Relaxed structures from a DFT study of gaseous GeMeCl; name: chloro(methyl)germanium

They can include metastable forms and fragments. An ion may have rearranged or come apart. Learned potentials proposed many of the starting structures.

The neutral form of GeMeCl (1 C, 1 Cl, 1 Ge and 3 H atoms, singlet), relaxed in ωB97X-D3(BJ):
6
pbc="F F F"
Ge -0.176 -0.851 1.243
C -0.436 0.292 -0.349
H -1.491 0.519 -0.518
H -0.025 -0.212 -1.23
H 0.122 1.224 -0.22
Cl 2.006 -0.973 1.075

The cation of GeMeCl (1 C, 1 Cl, 1 Ge and 3 H atoms, charge +1, doublet), relaxed in ωB97X-D3(BJ):
6
pbc="F F F"
Ge -0.072 -0.788 1.11
C -0.441 0.362 -0.45
H -1.512 0.523 -0.548
H -0.014 -0.182 -1.298
H 0.11 1.285 -0.246
Cl 1.929 -1.201 1.433

The anion of GeMeCl (1 C, 1 Cl, 1 Ge and 3 H atoms, charge -1, doublet), relaxed in ωB97X-D3(BJ):
6
pbc="F F F"
Ge 0.183 1.298 0.876
C 0.241 -0.122 -0.577
H 0.878 0.228 -1.4
H -0.761 -0.324 -0.969
H 0.653 -1.06 -0.189
Cl -1.194 -0.02 2.26
